Relaxed crystal structures

Li5AuI6 (P3m1), relaxed in r2SCAN+rVV10:
{"group": "P3m1", "cell": {"a": 4.553, "c": 21.081}, "sites": [["Li", "1a", 0, 0, 0], ["Li", "1a", 0, 0, 0.3321], ["Li", "1a", 0, 0, 0.6558], ["Li", "1b", "1/3", "2/3", 0.2311], ["Li", "1b", "1/3", "2/3", 0.8992], ["Au", "1c", "2/3", "1/3", 0.5715], ["I", "1a", 0, 0, 0.198], ["I", "1a", 0, 0, 0.5216], ["I", "1a", 0, 0, 0.8657], ["I", "1b", "1/3", "2/3", 0.0326], ["I", "1b", "1/3", "2/3", 0.3647], ["I", "1c", "2/3", "1/3", 0.7031]]}

Au2ICl (Cmm2), relaxed in r2SCAN+rVV10:
{"group": "Cmm2", "cell": {"a": 5.843, "b": 6.032, "c": 6.446}, "sites": [["Au", "4d", 0.2516, 0, 0.5], ["I", "2a", 0, 0, 0.8323], ["Cl", "2b", 0.5, 0, 0.2064]]}

LiAuI2 (C2/m), relaxed in r2SCAN+rVV10:
{"group": "C2/m", "cell": {"a": 8.144, "b": 4.145, "c": 7.262, "beta": 93.98}, "sites": [["Au", "2a", 0, 0, 0], ["Li", "2d", 0, 0.5, 0.5], ["I", "4i", 0.8262, 0, 0.2826]]}

PdAu2I2Cl2 (P-1), relaxed in r2SCAN+rVV10:
{"group": "P-1", "cell": {"a": 4.687, "b": 7.189, "c": 6.537, "alpha": 85.96, "beta": 81.67, "gamma": 61.88}, "sites": [["Pd", "1a", 0, 0, 0], ["Au", "2i", -0.0878, 0.239, 0.4698], ["I", "2i", 0.211, 0.236, 0.7671], ["Cl", "2i", 0.3821, 0.7083, 0.8061]]}

PtAu2I2Cl2 (P-1), relaxed in r2SCAN+rVV10:
{"group": "P-1", "cell": {"a": 4.648, "b": 7.148, "c": 6.618, "alpha": 86.4, "beta": 81.43, "gamma": 62.8}, "sites": [["Pt", "1a", 0, 0, 0], ["Au", "2i", -0.1011, 0.2459, 0.4666], ["I", "2i", 0.1986, 0.2372, 0.7624], ["Cl", "2i", 0.3841, 0.7102, 0.8108]]}

Au2ICl (Amm2), relaxed in r2SCAN+rVV10:
{"group": "Amm2", "cell": {"a": 5.689, "b": 6.472, "c": 6.358}, "sites": [["Au", "4c", 0.2525, 0, 0.5], ["I", "2a", 0, 0, 0.8378], ["Cl", "2b", 0.5, 0, 0.1995]]}
